Relaxed structures from a DFT study of a Si vacancy near the interface of Si3N4 on Si(001)

They can include metastable forms and reference structures, such as a clean host or a free molecule. Learned potentials proposed many of the starting structures, and made any amorphous part.

A periodic cell (H18N72Si162, charge -3, net moment 1 μB), relaxed in r2SCAN:
252
Lattice="11.5491 0 0 0 11.5491 0 0.5542 0.4135 28.1478" pbc="T T T"
N 6.859 3.53 0.022
N 11.394 5.03 0.078
Si 6.565 8.942 0.065
N 6.547 10.63 0.116
H 0.152 5.962 0.329
N 4.041 3.923 0.466
N 4.154 0.203 0.57
Si 9.711 0.439 0.807
Si 9.925 4.556 0.988
Si 9.721 8.458 0.981
Si 2.48 3.457 1.16
Si 5.646 3.793 1.225
Si 2.544 11.509 1.249
Si 2.819 7.726 1.343
Si 5.643 11.406 1.421
Si 5.213 7.825 1.559
Si 9.972 2.356 2.195
Si 2.132 5.667 2.361
Si 9.771 6.398 2.379
Si 5.892 5.802 2.524
Si 9.637 10.183 2.509
Si 5.998 1.906 2.582
Si 2.165 9.632 2.6
Si 2.265 1.793 2.709
Si 5.724 9.671 2.944
Si 8.059 2.134 3.704
Si 0.183 6.064 3.712
Si 0.183 2.119 3.77
Si 7.882 6.059 3.786
Si 0.107 9.865 3.81
Si 3.972 5.766 3.904
Si 7.827 9.831 3.99
Si 4.146 1.908 4.06
Si 3.848 9.72 4.244
Si 0.151 4.089 5.065
Si 7.965 4.058 5.073
Si 0.163 0.222 5.218
Si 7.9 0.269 5.246
Si 0.198 7.907 5.209
Si 4.049 3.908 5.302
Si 7.831 7.87 5.306
Si 3.955 7.686 5.356
Si 4.009 0.109 5.519
Si 2.011 4.002 6.498
Si 6.077 4.003 6.494
Si 9.831 4.047 6.519
Si 9.812 0.175 6.639
Si 9.813 7.855 6.59
Si 2.011 0.174 6.711
Si 6.021 0.159 6.708
Si 2.066 7.815 6.705
Si 5.897 7.808 6.691
Si 5.982 2.158 7.948
Si 9.816 5.931 7.949
Si 2.043 2.163 7.956
Si 9.813 2.16 7.954
Si 2.08 5.822 7.977
Si 5.954 5.822 7.975
Si 2.135 9.774 8.041
Si 5.916 9.764 8.04
Si 9.812 9.76 8.001
Si 4.013 2.573 9.206
Si 4.018 5.117 9.168
Si 7.89 2.177 9.338
Si 7.887 5.924 9.319
Si 11.719 5.911 9.341
Si 11.714 2.175 9.37
Si 0.201 9.727 9.382
Si 7.861 9.723 9.368
Si 4.026 9.86 9.448
Si 4.018 0.433 10.491
Si 7.871 0.193 10.611
Si 11.737 0.183 10.634
Si 0.217 4.085 10.796
Si 7.84 4.084 10.772
Si 0.233 7.782 10.778
Si 7.834 7.786 10.769
Si 4.022 5.882 11.359
Si 2.155 0.252 11.932
Si 5.899 0.267 11.895
Si 5.811 7.634 12.039
Si 9.798 11.683 11.959
Si 9.802 4.084 12.095
Si 2.208 4.252 12.113
Si 5.825 4.258 12.06
Si 2.231 7.644 12.086
Si 9.806 7.764 12.086
Si 5.905 9.788 13.134
Si 2.14 9.782 13.201
Si 9.8 2.071 13.269
Si 2.173 2.193 13.299
Si 5.843 2.213 13.258
Si 9.796 9.748 13.329
Si 9.807 5.925 13.623
Si 5.99 5.925 13.709
Si 2.026 5.941 13.755
Si 7.818 2.055 14.497
Si 4.05 10.002 14.529
Si 11.751 2.058 14.564
Si 7.806 9.729 14.588
Si 11.762 9.771 14.633
Si 4.019 2.213 14.78
Si 7.877 5.854 15.036
Si 4.023 5.93 15.139
Si 11.693 5.937 15.111
Si 7.821 11.715 15.865
Si 4.121 8.226 15.973
Si 11.667 11.721 15.964
Si 4.01 0.277 16.086
Si 7.894 3.727 16.106
Si 11.691 3.778 16.127
Si 7.782 7.914 16.154
Si 11.821 8.028 16.259
Si 3.995 3.815 16.571
Si 9.682 0.637 17.237
H 9.586 9.869 17.216
Si 9.799 3.09 17.302
Si 9.733 8.376 17.306
Si 2.357 8.695 17.391
Si 6.02 11.703 17.362
Si 1.994 11.788 17.379
Si 5.905 8.548 17.462
Si 6.167 3.221 17.632
Si 1.814 3.307 17.722
N 6.064 10.15 18.191
N 2.113 10.26 18.273
N 6.276 1.546 18.453
N 1.63 1.635 18.484
N 2.778 7.45 18.562
H 6.387 6.679 18.799
N 5.668 7.397 18.761
N 9.813 3.97 18.891
H 11.584 7.189 18.909
H 6.826 10.12 18.879
N 6.655 4.335 18.953
N 1.345 4.524 18.951
Si 4.188 6.847 19.407
Si 9.924 11.156 19.377
N 4.027 5.113 19.452
Si 1.359 7.344 19.539
N 11.132 9.894 19.468
Si 9.824 8.715 19.611
Si 8.232 4.058 19.664
Si 11.339 4.241 19.755
Si 1.246 10.155 19.791
Si 0.782 1.365 20.034
N 8.749 10.079 20.131
N 10.665 0.871 20.212
Si 6.414 1.682 20.199
Si 5.379 4.305 20.185
H 10.048 1.664 20.347
Si 2.475 4.903 20.261
N 7.824 2.611 20.616
N 1.634 8.741 20.563
N 5.109 2.708 20.701
N 0.509 2.918 20.66
N 1.747 6.34 20.821
N 1.586 11.539 20.819
H 4.001 10.247 20.871
N 9.301 7.757 20.992
H 6.147 8.687 21.006
N 8.396 5.041 21.087
N 4.162 7.177 21.197
N 10.958 5.062 21.274
N 5.993 0.56 21.501
Si 2.582 7.727 21.531
H 6.52 5.79 21.613
Si 8.356 9.216 21.594
N 5.785 5.097 21.675
Si 9.599 6.143 21.678
N 6.626 9.216 21.735
N 3.088 4.378 21.816
N 3.99 10.395 21.882
Si 11.253 3.479 22.04
Si 8.302 3.579 21.987
Si 4.892 1.795 22.15
Si 4.287 5.704 22.211
Si 2.653 11.474 22.225
Si 5.705 10.571 22.284
N 3.177 1.573 22.366
N 9.788 2.769 22.38
H 11.596 8.736 22.462
Si 2.507 3.106 22.831
H 11.028 11.561 22.799
N 11.312 7.966 23.056
N 2.414 8.073 23.121
N 0.823 3.037 23.218
N 8.966 9.531 23.232
N 9.29 6.409 23.418
N 7.994 3.798 23.704
N 5.445 2.027 23.814
Si 9.819 8.077 23.829
N 2.103 10.834 23.808
N 10.895 11.513 23.809
N 8.226 0.935 23.855
Si 9.109 2.406 23.898
N 4.219 5.939 23.92
Si 1.109 7.427 23.939
N 6.055 10.815 23.997
N 1.358 5.783 24.101
H 4.442 7.915 24.23
Si 9.231 11.07 24.177
Si 2.674 9.243 24.32
Si 6.59 0.874 24.442
N 3.084 3.521 24.374
H 0.598 5.27 24.538
Si 8.392 5.315 24.476
Si 2.828 5.195 24.749
N 4.309 8.813 24.687
Si 11.988 2.736 24.841
Si 0.802 11.532 24.776
N 7.041 6.287 24.882
Si 5.494 5.628 25.021
N 10.28 2.502 25.067
Si 4.467 2.784 25.069
N 1.41 8.43 25.332
Si 5.567 9.759 25.283
N 1.298 1.478 25.532
N 10.099 8.388 25.554
N 5.239 4.127 25.791
N 8.806 10.823 25.849
N 11.946 4.074 25.906
N 9.115 4.874 26.005
N 11.887 10.708 26.147
N 6.578 0.998 26.184
N 3.928 1.717 26.311
Si 10.304 3.711 26.25
N 6.984 8.828 26.269
Si 11.665 9.03 26.268
Si 6.771 7.069 26.441
Si 8.817 9.213 26.356
N 2.817 5.329 26.488
N 4.745 10.57 26.507
N 5.196 6.506 26.569
Si 2.309 1.705 26.946
Si 5.038 0.619 27.004
H 4.066 10.014 27.01
Si 8.002 11.924 27.031
Si 4.444 5.05 27.078
Si 1.418 4.566 27.165
H 10.247 3.237 27.628
Si 8.592 5.077 27.683
N 7.804 6.579 27.674
Si 11.996 11.067 27.832
N 9.044 1.307 27.888
N 2.064 3.172 27.933
N 11.603 9.238 28.027
N 2.04 11.87 27.992
H 7.752 2.976 28.12
H 8.382 7.308 28.079
H 2.994 8.328 28.057
N 8.845 8.998 28.064

A periodic cell (H18N72Si162, charge +2), relaxed in HSE06:
252
Lattice="11.5491 0 0 0 11.5491 0 0.5542 0.4135 28.1478" pbc="T T T"
N 6.882 3.524 0.041
Si 6.561 8.939 0.014
N 11.427 5.001 0.127
N 6.558 10.626 0.126
H 0.074 5.989 0.225
N 4.05 3.939 0.469
N 4.16 0.218 0.577
Si 9.72 0.441 0.804
Si 9.93 4.547 0.977
Si 9.72 8.472 0.954
Si 2.498 3.448 1.135
Si 5.65 3.792 1.205
Si 2.554 11.512 1.231
Si 2.826 7.711 1.339
Si 5.646 11.398 1.405
Si 5.22 7.827 1.543
Si 9.971 2.366 2.225
Si 2.132 5.645 2.333
Si 9.782 6.388 2.374
Si 5.894 5.801 2.497
Si 9.645 10.184 2.502
Si 5.996 1.906 2.567
Si 2.174 9.627 2.577
Si 2.28 1.798 2.702
Si 5.716 9.665 2.93
Si 8.037 2.141 3.72
Si 0.2 6.046 3.697
Si 0.217 2.138 3.791
Si 7.879 6.042 3.764
Si 0.117 9.873 3.775
Si 3.973 5.762 3.87
Si 7.821 9.843 3.959
Si 4.157 1.915 4.051
Si 3.842 9.731 4.222
Si 0.188 4.113 5.111
Si 7.953 4.074 5.102
Si 0.171 0.216 5.196
Si 7.899 0.262 5.231
Si 0.18 7.903 5.15
Si 7.863 7.865 5.244
Si 4.057 3.922 5.281
Si 3.948 7.681 5.298
Si 4.01 0.115 5.498
Si 6.022 3.983 6.545
Si 9.839 4.04 6.519
Si 9.815 0.173 6.6
Si 2.095 3.993 6.57
Si 2.058 7.841 6.637
Si 5.902 7.862 6.598
Si 9.819 7.863 6.556
Si 2.018 0.192 6.686
Si 6.015 0.178 6.684
Si 6.171 5.922 7.841
Si 9.816 2.139 7.919
Si 1.957 5.9 7.927
Si 9.833 5.942 7.905
Si 2.032 2.133 7.994
Si 5.988 2.131 7.99
Si 2.06 9.766 7.983
Si 5.985 9.76 7.986
Si 9.81 9.769 7.954
Si 7.918 2.144 9.319
Si 4.008 2.201 9.274
Si 7.895 9.742 9.345
Si 4.019 9.756 9.288
Si 11.683 2.146 9.354
Si 7.924 5.946 9.363
Si 11.707 5.926 9.392
Si 11.713 9.747 9.358
Si 4.016 0.201 10.605
Si 7.897 0.184 10.606
Si 11.709 0.175 10.629
Si 7.891 4.047 10.726
Si 3.984 4.13 10.668
Si 11.699 4.043 10.759
Si 7.887 7.836 10.752
Si 11.712 7.833 10.76
Si 4.008 7.91 10.791
Si 2.1 0.214 11.949
Si 5.951 0.23 11.913
Si 5.91 4.134 12.02
Si 9.797 11.673 11.973
Si 2.103 4.124 12.087
Si 9.793 4.074 12.115
Si 2.091 7.806 12.143
Si 5.941 7.792 12.115
Si 9.795 7.784 12.133
Si 2.16 2.117 13.337
Si 5.857 2.142 13.291
Si 9.802 2.058 13.272
Si 2.081 9.87 13.328
Si 5.961 9.879 13.268
Si 9.792 9.766 13.361
Si 2.135 5.93 13.635
Si 5.88 5.908 13.592
Si 9.8 5.92 13.612
Si 7.841 2.04 14.515
Si 11.731 2.042 14.582
Si 4.045 10.02 14.575
Si 7.856 9.734 14.675
Si 11.705 9.777 14.713
Si 4.022 2.209 14.789
Si 7.815 5.846 14.941
Si 11.753 5.93 15.008
Si 4.023 5.922 15.14
Si 7.835 11.732 15.904
Si 4.119 8.223 15.979
Si 11.653 11.737 16.004
Si 4.014 0.287 16.12
Si 7.863 3.739 16.084
Si 11.721 3.793 16.103
Si 7.772 7.874 16.153
Si 11.841 7.989 16.253
Si 3.997 3.807 16.59
H 9.612 9.815 17.103
Si 9.684 0.678 17.262
Si 9.799 3.151 17.283
Si 9.745 8.328 17.307
Si 2.358 8.689 17.402
Si 6.031 11.709 17.39
Si 1.992 11.793 17.399
Si 5.905 8.536 17.469
Si 6.174 3.212 17.657
Si 1.81 3.309 17.74
N 6.085 10.139 18.164
N 2.11 10.254 18.248
N 1.633 1.644 18.47
N 6.281 1.553 18.455
N 2.768 7.434 18.538
N 5.642 7.377 18.727
H 6.381 6.687 18.819
N 9.81 3.99 18.864
N 6.653 4.333 18.942
N 1.34 4.523 18.938
H 11.587 7.193 18.878
H 6.801 10.103 18.897
N 4.02 5.095 19.425
Si 4.173 6.83 19.407
N 11.141 9.887 19.419
Si 9.938 11.15 19.388
Si 1.355 7.334 19.534
Si 9.832 8.717 19.619
Si 8.232 4.066 19.67
Si 11.335 4.242 19.758
Si 1.25 10.153 19.788
Si 0.794 1.368 20.043
N 8.766 10.078 20.118
N 10.682 0.877 20.183
Si 6.423 1.696 20.223
Si 5.373 4.303 20.191
Si 2.475 4.895 20.263
H 10.062 1.649 20.402
N 1.639 8.732 20.539
N 7.833 2.625 20.61
N 5.112 2.707 20.702
N 0.516 2.924 20.654
N 1.746 6.334 20.81
N 1.601 11.538 20.8
H 4.01 10.249 20.884
N 9.307 7.765 20.984
N 8.403 5.05 21.08
H 6.132 8.656 21.067
N 4.156 7.17 21.176
N 10.956 5.06 21.264
N 6.002 0.571 21.508
Si 2.58 7.724 21.524
H 6.53 5.79 21.598
Si 8.362 9.222 21.6
N 5.786 5.109 21.659
Si 9.605 6.152 21.682
N 6.638 9.236 21.732
N 3.1 4.378 21.808
N 4.001 10.407 21.891
Si 11.257 3.483 22.042
Si 8.316 3.591 21.99
Si 4.893 1.797 22.16
Si 4.289 5.704 22.208
Si 2.663 11.48 22.229
Si 5.713 10.582 22.294
N 3.179 1.58 22.359
N 9.794 2.765 22.371
H 11.605 8.743 22.48
Si 2.513 3.111 22.832
H 11.03 11.57 22.811
N 11.315 7.955 23.044
N 2.416 8.079 23.11
N 0.83 3.048 23.215
N 8.981 9.543 23.228
N 9.287 6.422 23.412
N 8.014 3.809 23.7
N 5.447 2.028 23.819
Si 9.826 8.084 23.82
N 2.097 10.845 23.799
N 10.895 11.532 23.819
N 8.232 0.945 23.869
Si 9.12 2.412 23.898
N 4.226 5.944 23.915
Si 1.113 7.426 23.933
N 6.066 10.822 24.005
N 1.372 5.787 24.104
Si 9.236 11.081 24.181
H 4.428 7.927 24.254
Si 2.668 9.255 24.305
Si 6.597 0.88 24.447
N 3.086 3.522 24.376
H 0.611 5.273 24.534
Si 8.4 5.326 24.472
Si 2.838 5.196 24.748
N 4.299 8.833 24.694
Si 11.999 2.748 24.839
Si 0.805 11.544 24.771
N 7.048 6.289 24.893
Si 5.497 5.635 25.016
N 10.291 2.522 25.066
Si 4.471 2.788 25.068
N 1.408 8.442 25.316
Si 5.562 9.771 25.283
N 1.3 1.485 25.537
N 10.104 8.399 25.547
N 5.237 4.135 25.79
N 11.956 4.082 25.912
N 8.815 10.834 25.86
N 9.125 4.895 26.01
N 11.896 10.717 26.147
N 6.586 1.002 26.194
Si 10.313 3.729 26.244
Si 11.665 9.041 26.246
N 3.934 1.721 26.317
N 6.992 8.832 26.288
Si 8.829 9.221 26.348
Si 6.775 7.064 26.444
N 2.821 5.329 26.493
N 4.771 10.567 26.537
N 5.198 6.512 26.568
Si 2.316 1.71 26.937
Si 5.048 0.626 26.999
H 4.029 10.039 26.971
Si 8.007 11.927 27.033
Si 4.448 5.056 27.066
Si 1.429 4.563 27.164
H 10.235 3.25 27.629
Si 8.589 5.083 27.673
N 7.785 6.577 27.705
Si 12.006 11.065 27.82
N 9.036 1.304 27.928
N 2.074 3.172 27.945
N 11.606 9.248 28.021
N 2.036 11.882 28.003
H 7.772 2.971 28.127
H 8.39 7.309 28.064
H 2.992 8.309 28.061
N 8.847 8.992 28.061

A periodic cell (H18N72Si162, charge +1, net moment 1 μB), relaxed in HSE06:
252
Lattice="11.5491 0 0 0 11.5491 0 0.5542 0.4135 28.1478" pbc="T T T"
N 6.878 3.525 0.042
Si 6.56 8.938 0.025
N 11.422 5.001 0.123
N 6.555 10.625 0.127
H 0.083 5.983 0.242
N 4.05 3.937 0.471
N 4.159 0.217 0.577
Si 9.717 0.44 0.804
Si 9.93 4.544 0.983
Si 9.72 8.47 0.961
Si 2.497 3.451 1.143
Si 5.65 3.793 1.214
Si 2.554 11.511 1.237
Si 2.825 7.713 1.347
Si 5.645 11.4 1.411
Si 5.219 7.826 1.553
Si 9.974 2.357 2.223
Si 2.135 5.647 2.345
Si 9.778 6.386 2.375
Si 5.894 5.8 2.51
Si 9.635 10.191 2.497
Si 5.997 1.905 2.575
Si 2.176 9.63 2.586
Si 2.281 1.797 2.707
Si 5.718 9.667 2.936
Si 8.045 2.136 3.722
Si 0.196 6.047 3.701
Si 0.217 2.139 3.795
Si 7.883 6.04 3.774
Si 0.111 9.879 3.773
Si 3.973 5.76 3.885
Si 7.823 9.831 3.967
Si 4.156 1.916 4.061
Si 3.846 9.723 4.233
Si 0.187 4.112 5.117
Si 7.954 4.061 5.1
Si 0.163 7.913 5.144
Si 0.169 0.217 5.205
Si 7.893 0.254 5.237
Si 4.073 3.92 5.298
Si 3.957 7.677 5.321
Si 7.843 7.861 5.26
Si 4.01 0.111 5.504
Si 6.05 3.996 6.55
Si 9.838 4.042 6.522
Si 9.81 0.171 6.607
Si 2.097 4.001 6.575
Si 5.91 7.8 6.638
Si 2.04 7.854 6.625
Si 9.81 7.86 6.559
Si 2.02 0.195 6.697
Si 6.01 0.16 6.7
Si 9.813 2.14 7.924
Si 1.907 5.92 7.912
Si 9.822 5.942 7.915
Si 2.039 2.143 8.002
Si 5.986 2.132 7.981
Si 6.036 5.864 7.953
Si 5.965 9.727 7.99
Si 2.061 9.766 7.991
Si 9.8 9.764 7.96
Si 7.912 2.145 9.323
Si 4.016 2.232 9.283
Si 7.906 5.937 9.337
Si 4.01 9.715 9.311
Si 7.879 9.73 9.349
Si 11.682 2.149 9.356
Si 11.693 5.934 9.401
Si 11.706 9.746 9.361
Si 4.012 0.197 10.589
Si 7.889 0.179 10.604
Si 11.708 0.177 10.632
Si 4.006 4.226 10.633
Si 7.896 4.057 10.725
Si 3.968 7.759 10.728
Si 7.864 7.815 10.748
Si 11.708 4.047 10.763
Si 11.706 7.837 10.774
Si 2.103 0.218 11.949
Si 5.941 0.227 11.911
Si 5.911 4.137 12.018
Si 9.791 11.673 11.972
Si 2.126 4.138 12.073
Si 9.795 4.074 12.115
Si 2.096 7.823 12.147
Si 5.9 7.792 12.091
Si 9.777 7.785 12.128
Si 2.162 2.13 13.326
Si 5.857 2.144 13.284
Si 9.802 2.059 13.273
Si 2.07 9.874 13.33
Si 5.952 9.866 13.257
Si 9.784 9.766 13.362
Si 2.126 5.939 13.63
Si 5.881 5.916 13.584
Si 9.796 5.922 13.611
Si 7.836 2.042 14.513
Si 11.735 2.046 14.579
Si 4.04 10.023 14.57
Si 7.843 9.739 14.669
Si 11.7 9.785 14.713
Si 4.022 2.209 14.784
Si 7.81 5.851 14.939
Si 11.749 5.931 15.008
Si 4.02 5.925 15.13
Si 7.832 11.735 15.905
Si 4.115 8.225 15.975
Si 11.649 11.741 16.005
Si 4.012 0.289 16.117
Si 7.861 3.743 16.083
Si 11.717 3.794 16.102
Si 7.768 7.879 16.151
Si 11.837 7.993 16.251
Si 3.995 3.809 16.581
H 9.609 9.818 17.115
Si 9.681 0.681 17.263
Si 9.795 3.151 17.282
Si 9.74 8.33 17.306
Si 2.355 8.69 17.399
Si 6.027 11.712 17.387
Si 1.991 11.795 17.396
Si 5.9 8.539 17.466
Si 6.17 3.216 17.654
Si 1.809 3.311 17.737
N 6.079 10.143 18.166
N 2.11 10.255 18.251
N 1.633 1.645 18.473
N 6.277 1.556 18.457
N 2.766 7.437 18.542
N 5.642 7.384 18.733
H 6.377 6.69 18.817
N 9.808 3.991 18.867
N 6.652 4.335 18.945
N 1.339 4.525 18.941
H 11.585 7.195 18.883
H 6.804 10.106 18.89
N 4.019 5.099 19.43
Si 4.172 6.834 19.408
N 11.141 9.889 19.423
Si 9.938 11.152 19.386
Si 1.354 7.337 19.535
Si 9.831 8.718 19.617
Si 8.23 4.067 19.671
Si 11.334 4.243 19.758
Si 1.251 10.154 19.788
Si 0.794 1.369 20.042
N 8.767 10.079 20.12
N 10.682 0.875 20.19
Si 6.421 1.698 20.221
Si 5.373 4.305 20.192
Si 2.474 4.898 20.264
H 10.064 1.65 20.398
N 1.637 8.735 20.543
N 7.831 2.626 20.613
N 5.111 2.71 20.706
N 0.514 2.924 20.655
N 1.744 6.336 20.812
N 1.602 11.539 20.802
H 4.01 10.251 20.884
N 9.308 7.766 20.986
N 8.402 5.051 21.082
H 6.14 8.671 21.05
N 4.154 7.172 21.18
N 10.955 5.06 21.266
N 6.002 0.573 21.508
Si 2.578 7.725 21.526
H 6.528 5.792 21.602
Si 8.364 9.224 21.6
N 5.785 5.11 21.661
Si 9.604 6.152 21.684
N 6.639 9.238 21.732
N 3.097 4.38 21.81
N 4.001 10.408 21.892
Si 11.256 3.483 22.042
Si 8.316 3.591 21.991
Si 4.894 1.798 22.161
Si 4.287 5.705 22.209
Si 2.662 11.481 22.229
Si 5.714 10.584 22.294
N 3.179 1.581 22.361
N 9.793 2.765 22.373
H 11.604 8.74 22.48
Si 2.513 3.112 22.833
H 11.028 11.57 22.813
N 11.314 7.954 23.048
N 2.415 8.08 23.113
N 0.83 3.048 23.216
N 8.981 9.543 23.229
N 9.286 6.421 23.415
N 8.013 3.808 23.701
N 5.447 2.027 23.821
Si 9.825 8.084 23.824
N 2.097 10.846 23.8
N 10.895 11.531 23.82
N 8.232 0.944 23.87
Si 9.12 2.412 23.9
N 4.225 5.943 23.916
Si 1.113 7.426 23.936
N 6.066 10.821 24.006
N 1.372 5.787 24.108
Si 9.235 11.08 24.185
H 4.428 7.927 24.253
Si 2.668 9.256 24.308
Si 6.597 0.879 24.45
N 3.087 3.522 24.376
H 0.613 5.274 24.542
Si 8.4 5.324 24.477
N 4.3 8.833 24.693
Si 12 2.748 24.84
Si 2.839 5.196 24.751
Si 0.805 11.544 24.774
N 7.048 6.287 24.895
Si 5.497 5.634 25.019
N 10.293 2.523 25.065
Si 4.47 2.786 25.07
N 1.407 8.443 25.319
Si 5.564 9.77 25.286
N 1.301 1.486 25.538
N 10.103 8.4 25.549
N 5.236 4.133 25.792
N 11.957 4.082 25.912
N 8.812 10.831 25.86
N 9.124 4.89 26.012
N 11.895 10.718 26.148
N 6.584 1.001 26.195
Si 10.315 3.726 26.249
N 3.933 1.72 26.318
N 6.989 8.831 26.288
Si 11.664 9.042 26.251
Si 6.774 7.063 26.446
Si 8.826 9.22 26.353
N 2.822 5.328 26.495
N 4.767 10.568 26.534
N 5.198 6.51 26.569
Si 2.316 1.709 26.942
Si 5.047 0.624 27.003
H 4.034 10.035 26.979
Si 8.006 11.927 27.038
Si 4.448 5.054 27.071
Si 1.43 4.562 27.168
H 10.245 3.245 27.631
Si 8.59 5.08 27.679
N 7.789 6.576 27.702
Si 12.003 11.068 27.825
N 9.037 1.308 27.92
N 2.075 3.172 27.947
N 11.604 9.249 28.022
N 2.038 11.879 28.004
H 7.77 2.972 28.132
H 8.389 7.309 28.069
H 2.992 8.31 28.068
N 8.845 8.991 28.063
